Relaxed structures: amorphous Zn68In17Si15 oxide

A learned potential made each cell by melting and quenching, and DFT then relaxed it at 0 K.

A cell of the glass, with its volume free (In8O57Si7Zn31), relaxed in r2SCAN+rVV10:
103
Lattice="10.8949 0 0 0 10.8949 0 0 0 10.8949" pbc="T T T"
Zn 1.833 1.911 0.339
O 6.21 7.85 0.271
O 9.472 0.866 0.416
Zn 5.116 6.235 0.548
O 1.059 6.713 0.528
Zn 8.257 10.182 0.543
Zn 0.095 10.394 0.518
Zn 10.807 4.787 0.788
O 3.46 7.473 0.818
O 9.746 8.929 0.778
O 4.337 10.419 0.975
Zn 8.008 4.67 1.124
O 5.678 2.559 1.159
O 3.775 4.907 1.177
O 9.351 6.15 1.241
Zn 5.492 8.958 1.682
Zn 5.86 0.844 1.784
O 2.793 1.852 1.988
O 7.056 10.281 2.013
Zn 4.363 3.328 2.168
In 2.263 6.074 2.169
O 1.089 10.419 2.176
Zn 3.045 10.803 2.286
Zn 9.62 7.724 2.424
O 0.805 4.52 2.49
O 8.316 3.665 2.708
O 0.539 8.086 3.379
In 1.766 2.83 3.475
O 5.417 8.711 3.547
Si 1.041 9.612 3.575
O 10.768 1.985 3.73
Zn 7.648 2.246 3.806
O 6.008 1.205 3.87
O 3.733 3.598 3.948
In 9.946 4.133 3.909
O 8.516 8.315 3.944
O 2.636 9.727 4.038
O 2.679 6.554 4.128
In 7.062 9.995 4.138
Zn 3.874 8.057 4.336
O 8.665 0.582 4.468
O 9.792 6.139 4.462
O 0.188 10.383 4.727
Si 10.214 0.873 4.797
Zn 4.884 2.272 5.02
O 1.064 4.133 5.008
Zn 0.737 6.892 4.962
Zn 2.967 4.932 5.122
Si 8.605 7.146 5.077
O 8.45 3.412 5.351
O 7.121 6.477 5.362
O 3.416 1.371 5.828
Zn 3.31 10.374 5.869
Zn 7.08 4.662 5.989
O 7.029 9.401 6.143
O 4.072 8.508 6.242
O 10.479 1.489 6.313
O 5.398 3.692 6.376
Zn 1.012 3.065 6.535
O 9.216 7.442 6.551
O 1.29 7.399 6.743
In 5.97 7.795 6.826
O 3.043 4.799 7.006
Zn 8.33 10.229 7.234
O 7.414 1.03 7.303
In 8.713 2.585 7.269
Si 4.571 4.55 7.514
O 0.012 4.47 7.591
Zn 3.497 1.56 7.748
Zn 9.436 5.795 7.723
O 5.379 5.943 7.708
Zn 10.642 8.268 7.654
Zn 2.739 8.394 7.686
O 2.434 10.381 7.686
O 7.971 4.554 7.84
Zn 1.426 5.816 7.932
O 1.706 2.255 8.112
O 10.004 9.972 8.066
In 0.603 0.455 8.217
O 7.166 7.614 8.687
Zn 6.423 0.716 8.899
O 9.925 1.979 8.965
O 4.514 3.779 8.97
Zn 6.93 5.687 9.035
O 10.531 6.799 8.962
O 4.869 8.847 9.009
O 4.563 1.023 9.213
Zn 0.387 3.45 9.154
O 2.718 6.129 9.425
O 2.085 8.614 9.659
Si 6.321 8.585 9.705
O 7.479 2.094 9.941
O 7.114 10.002 9.855
In 3.473 10.269 9.89
Zn 3.153 4.397 10.236
O 1.468 0.332 10.286
Zn 5.897 3.172 10.282
Si 9.036 2.118 10.382
Si 2.328 7.276 10.524
O 1.421 3.685 10.719
Zn 10.001 7.313 10.658
O 6.532 5.038 10.786
O 9.432 3.614 10.89

A cell of the glass, with its volume free (In8O57Si7Zn31), relaxed in r2SCAN+rVV10:
103
Lattice="10.7537 0 0 0 10.7537 0 0 0 10.7537" pbc="T T T"
Zn 9.209 6.356 0.146
Zn 1.252 9.223 0.085
O 10.286 9.991 0.092
Zn 7.258 0.482 0.321
O 3.543 2.91 0.253
Zn 1.872 6.245 0.302
O 0.368 3.288 0.357
In 10.492 1.238 0.519
O 5.306 0.761 0.615
O 5.45 8.588 0.809
O 8.278 7.802 0.888
O 2.92 9.969 0.852
O 6.737 3.003 1.3
Zn 3.677 8 1.281
O 5.964 5.436 1.354
O 2.993 5.197 1.506
O 1.654 7.799 1.508
Zn 6.573 7.257 1.591
Zn 4.964 2.331 1.703
In 2.052 3.327 1.747
O 8.584 4.652 1.989
O 10.561 6.199 1.963
Zn 5.47 10.152 1.993
O 1.356 1.344 2.082
Si 6.982 4.354 2.14
O 7.558 10.519 2.192
O 9.359 1.616 2.457
Zn 8.565 8.806 2.596
Zn 2.251 10.47 2.584
Si 0.576 7.511 2.715
Si 9.93 4.964 2.889
O 10.388 8.752 2.957
O 3.837 3.097 3.078
O 0.378 3.902 3.084
In 4.307 5.255 3.239
O 4.054 7.313 3.159
Si 8.208 0.834 3.297
O 7.091 7.715 3.454
Zn 0.084 2.038 3.608
O 6.467 4.596 3.681
O 5.023 10.228 3.792
O 7.085 1.785 3.988
O 1.183 6.98 4.142
Zn 5.419 8.398 4.172
O 9.383 5.531 4.281
O 2.203 9.65 4.286
O 8.913 10.728 4.493
Zn 7.617 6.333 4.674
Zn 2.876 7.705 4.905
Zn 3.715 2.832 5.025
Zn 5.688 0.744 5.096
O 0.815 1.124 5.105
O 3.419 4.892 5.124
Si 2.006 0.068 5.404
Zn 10.441 6.823 5.395
O 3.391 0.951 5.572
O 9.41 2.884 5.58
In 7.352 3.269 5.672
O 5.398 2.606 5.942
O 4.686 7.648 5.858
O 8.725 7.725 5.89
Zn 8.377 9.555 5.936
Zn 9.82 1.07 6.033
O 7.112 5.329 6.341
O 6.661 10.404 6.495
Si 2.824 5.082 6.648
Zn 10.566 3.949 6.667
O 1.825 3.791 6.798
O 2.251 6.612 6.917
O 1.833 10.155 6.872
Zn 5.658 8.887 7.02
O 10.221 5.802 7.052
Zn 5.409 6.094 7.052
Zn 3.653 0.11 7.444
O 9.523 10.56 7.426
In 8.283 6.603 7.647
O 4.066 4.865 7.691
O 7.305 2.399 7.836
Zn 5.225 3.004 7.876
Zn 7.75 0.529 8.12
O 6.381 7.406 8.21
Zn 1.84 2.396 8.291
Zn 0.442 6.885 8.348
O 3.761 1.763 8.42
Zn 0.481 10.202 8.365
O 10.733 3.129 8.506
Zn 3.073 7.803 8.464
O 4.296 9.354 8.457
O 1.317 8.467 9.044
O 9.403 7.406 9.185
O 5.906 4.198 9.348
O 1.402 0.866 9.549
O 7.252 9.998 9.535
O 0.848 5.434 9.707
Zn 5.793 8.696 9.671
In 7.601 3.208 9.809
Si 10.66 4.101 9.786
O 9.114 4.674 9.928
Zn 8.822 9.023 10.104
O 3.591 6.823 10.158
In 3.427 0.863 10.336
O 8.646 1.545 10.297
In 4.404 4.896 10.504

A cell of the glass, with its volume free (In8O55Si6Zn31), relaxed in r2SCAN+rVV10:
100
Lattice="10.7834 0 0 0 10.7834 0 0 0 10.7834" pbc="T T T"
O 4.653 1.418 0.031
O 10.153 7.813 0.103
O 1.945 9.322 0.526
Zn 0.518 2.291 0.614
O 10.659 0.312 0.828
O 9.16 2.62 1.034
O 4.798 3.924 1.041
O 9.271 5.616 1.123
Zn 6.803 7.874 1.207
Zn 8.875 0.64 1.379
O 2.357 1.49 1.385
Si 1.685 5.143 1.515
O 6.269 9.652 1.69
O 5.52 6.504 1.839
O 0.764 3.863 1.882
In 4.234 2.116 2.048
Zn 1.923 8.201 2.005
Zn 1.294 0.035 2.114
Si 4.811 5.097 2.135
Zn 10.006 7.294 2.105
O 3.134 5.207 2.402
O 1.033 6.427 2.351
In 9.517 4.006 2.546
O 8.185 7.701 2.724
O 6.151 1.997 2.88
O 0.121 8.99 2.952
O 8.557 0.159 3.236
In 6.377 0.034 3.403
Zn 6.869 6.344 3.483
O 5.39 4.618 3.574
O 4.226 10.59 3.555
O 10.218 2.203 3.801
O 2.74 8.151 3.803
Zn 9.022 9.06 3.813
O 8.189 4.875 3.915
O 1.761 0.36 4.146
O 3.41 2.327 4.149
Zn 6.877 3.327 4.286
In 2.447 6.107 4.259
Si 9.221 1.098 4.491
Si 3.329 0.735 4.561
Zn 4.491 8.801 4.569
O 6.026 7.514 4.817
In 1.046 9.224 4.756
Zn 1.018 2.421 4.939
O 1.354 4.351 4.988
O 8.022 1.891 5.203
Zn 4.261 3.759 5.194
O 6.349 10.341 5.421
O 9.949 10.726 5.366
Zn 8.633 6.127 5.587
O 9.11 8.106 5.574
O 3.737 5.499 5.706
O 1.111 6.764 5.847
Zn 7.229 8.67 5.9
O 3.669 0.46 6.104
O 5.862 3.181 6.087
O 9.951 4.91 6.276
Si 0.737 5.194 6.268
Zn 6.568 1.384 6.449
Zn 5.091 6.687 6.35
O 4.04 8.448 6.493
O 1.134 1.896 6.828
O 1.136 9.357 6.767
Zn 9.919 9.366 6.918
O 7.515 5.731 7.146
Zn 2.302 7.809 7.119
Zn 2.07 0.253 7.257
Zn 6.01 4.383 7.622
O 1.346 4.882 7.742
In 4.96 9.898 7.689
O 7.122 8.829 7.815
Zn 8.902 4.515 7.894
O 6.31 0.648 8.216
Zn 2.064 3.075 8.163
O 5.159 6.147 8.201
Zn 10.562 1.45 8.282
O 9.118 2.67 8.377
O 3.789 3.726 8.58
Zn 6.795 7.075 8.623
O 9.923 10.306 8.625
Zn 7.96 10.392 8.671
O 3.075 10.487 8.791
Zn 3.45 5.602 8.865
O 2.329 7.239 8.93
O 9.707 5.793 9.247
Zn 0.828 6.021 9.348
O 6.644 3.86 9.416
O 1.194 2.012 9.592
O 5.072 8.914 9.696
Zn 3.143 8.749 9.887
Zn 4.933 3.191 9.983
In 8.006 2.564 10.083
Zn 2.741 0.927 10.275
O 7.618 7.115 10.384
Zn 10.78 9.595 10.392
O 7.794 0.486 10.531
Si 9.13 6.545 10.567
In 5.826 10.55 10.668
O 1.992 5.309 10.752

A cell of the glass, with its volume free (In8O57Si7Zn31), relaxed in r2SCAN+rVV10:
103
Lattice="10.8827 0 0 0 10.8827 0 0 0 10.8827" pbc="T T T"
O 7.374 2.527 0.013
O 10.425 2.801 0.01
Si 3.737 4.659 0.033
Zn 7.443 6.213 0.043
O 1.466 7.431 0.3
O 6.032 7.573 0.365
Zn 4.263 10.448 0.548
Zn 0.948 9.282 0.584
In 10.268 6.606 0.676
Zn 8.496 9.215 0.65
Zn 8.832 3.349 0.918
O 3.208 1.201 0.997
O 5.866 0.634 1.058
Zn 0.81 3.519 1.256
O 8.616 5.287 1.278
Zn 2.293 6.316 1.525
Zn 4.835 2.256 1.648
O 3.718 5.056 1.586
O 10.097 8.606 1.594
Si 5.714 8.094 1.865
O 4.405 9.035 1.951
O 0.423 5.313 2.074
O 7.093 8.927 2.343
O 1.509 9.926 2.295
Zn 2.132 0.863 2.584
O 5.621 6.8 2.824
O 1.082 2.438 2.936
O 8.817 2.824 2.912
Zn 9.502 4.745 3.203
O 2.349 7.133 3.233
Zn 3.017 9.085 3.414
O 5.231 2.466 3.526
In 10.73 9.213 3.457
Zn 7.18 2.089 3.584
Zn 10.245 1.871 3.878
Si 7.254 9.503 3.923
O 6.657 0.123 3.986
Zn 0.829 6.177 3.983
Zn 7.154 6.603 4.034
O 8.977 6.377 4.063
O 3.069 0.123 4.223
In 4.081 6.412 4.202
Zn 1.877 3.54 4.327
O 8.81 9.434 4.328
O 10.838 0.121 4.621
O 0.171 4.525 4.721
O 3.331 4.616 4.846
O 6.499 8.446 4.88
In 4.906 0.711 5.019
O 0.367 7.854 5.013
O 5.97 5.665 5.244
O 3.578 8.236 5.185
In 5.16 3.745 5.45
Zn 1.63 0.341 5.557
O 6.807 2.422 5.591
O 9.399 2.22 5.688
Zn 9.61 7.134 5.727
Zn 9.453 10.435 5.972
O 1.532 2.256 6.087
O 4.065 2.175 6.329
Zn 10.739 3.507 6.316
Zn 1.933 8.085 6.257
Zn 5.162 8.586 6.296
Si 8.048 1.949 6.554
O 7.88 0.334 6.743
O 4.879 10.435 6.812
O 1.643 9.978 7.139
Si 2.73 2.497 7.201
O 8.626 6.602 7.242
In 6.637 5.964 7.299
O 9.999 9.158 7.429
O 4.883 7.077 7.522
O 5.368 4.29 7.559
O 2.029 6.842 7.666
O 2.538 3.963 7.832
Zn 3.571 5.605 7.843
O 8.064 2.662 8.007
Zn 6.53 10.587 8.011
O 10.457 3.799 8.119
Zn 3.419 10.492 8.14
O 10.646 0.717 8.182
Si 0.278 10.1 8.165
O 6.735 8.726 8.434
O 2.748 1.438 8.464
Zn 8.61 8.256 8.547
Zn 9.257 5.245 8.635
Zn 9.898 2.171 9.136
In 6.337 3.278 9.131
Zn 1.076 4.479 9.113
O 6.048 1.054 9.318
O 7.353 5.209 9.26
Zn 1.273 7.406 9.265
In 5.021 7.888 9.45
O 10.781 5.948 9.621
O 0.691 9.389 9.558
O 3.871 9.561 9.763
O 4.003 5.87 9.866
Zn 2.962 2.086 10.218
O 8.733 7.657 10.387
O 2.221 3.93 10.65
Si 6.915 0.954 10.735
O 4.72 3.347 10.677
O 8.145 10.817 10.662

A cell of the glass, with its volume free (In8O57Si7Zn31), relaxed in r2SCAN+rVV10:
103
Lattice="10.8401 0 0 0 10.8401 0 0 0 10.8401" pbc="T T T"
Si 6.203 4.86 0.038
O 9.516 0.424 0.103
O 9.817 5.628 0.387
O 7.713 8.382 0.39
O 3.989 10.098 0.436
O 6.075 3.304 0.571
Zn 9.888 3.64 0.775
In 0.819 6.506 0.809
O 2.932 7.241 0.818
O 1.207 10.673 0.867
Zn 5.801 7.798 1.024
O 6.596 5.976 1.139
Zn 8.424 6.687 1.118
In 7.818 10.275 1.24
O 3.63 2.091 1.613
O 0.401 2.778 1.735
In 2.462 9.109 1.662
Zn 4.664 0.414 1.848
O 0.403 8.278 1.839
O 6.539 0.692 2.303
Zn 6.72 2.719 2.261
O 8.497 3.592 2.263
In 1.683 1.305 2.351
Zn 3.446 6.248 2.448
O 1.472 5.731 2.657
O 6.107 8.581 2.71
O 9.278 9.937 2.763
O 8.994 7.303 2.879
Si 10.076 8.512 2.954
O 3.137 10.62 3.027
Zn 0.898 3.994 3.129
O 4.5 4.902 3.09
Zn 3.85 3.119 3.397
O 2.92 8.012 3.575
Si 8.735 3.763 3.882
Zn 7.271 7.406 3.899
O 2.09 2.726 4.013
O 5.705 2.653 3.971
O 0.69 0.381 4.136
Zn 9.592 0.549 4.074
Zn 4.744 8.535 4.097
Zn 1.371 6.892 4.229
Zn 6.059 0.839 4.282
O 10.215 4.329 4.307
O 0.112 8.479 4.361
O 8.55 2.226 4.497
O 7.697 4.875 4.489
Zn 2.03 9.788 4.551
In 5.602 4.737 4.885
O 5.552 6.952 4.988
O 5.566 10.144 5.214
Zn 1.343 1.678 5.458
O 8.285 7.776 5.606
O 8.794 10.596 5.716
O 3.977 3.8 5.925
Zn 9.877 8.91 5.939
O 1.349 6.099 5.958
Zn 7.262 9.413 6.04
In 10.803 4.476 6.332
Zn 8.028 6.021 6.322
O 2.677 9.309 6.329
Zn 8.774 1.639 6.443
O 10.616 2.326 6.548
Zn 2.928 5.127 6.71
Zn 4.526 9.723 6.824
O 6.323 5.164 6.913
Zn 5.332 6.862 6.987
O 2.335 1.249 7.098
Zn 1.958 7.661 7.232
Zn 3.738 2.501 7.289
O 9.141 4.911 7.37
O 6.126 8.604 7.437
O 0.166 8.495 7.514
O 1.518 4.091 7.779
O 3.548 6.625 7.777
O 7.623 1.888 8
Zn 2.002 10.331 7.978
Zn 6.755 3.728 8.127
Zn 0.732 2.006 8.219
O 8.856 9.79 8.385
O 4.509 10.539 8.638
O 4.981 2.676 8.747
Si 9.925 8.591 8.74
O 8.931 7.321 8.887
Zn 5.916 1.047 9.002
O 0.582 0.338 9.114
In 7.136 8.702 9.246
O 2.642 8.895 9.246
Zn 8.566 0.73 9.255
Zn 9.18 5.361 9.267
Si 1.23 4.165 9.408
O 10.521 3.658 9.616
O 7.292 4.837 9.673
Zn 3.5 6.61 9.775
Si 4.067 9.445 9.794
O 1.59 5.666 9.895
O 2.152 2.957 9.952
O 5.109 8.153 10.008
O 6.903 10.745 10.147
O 10.685 8.947 10.152
O 4.643 5.112 10.392
Si 0.101 10.547 10.543
In 4.045 3.062 10.67
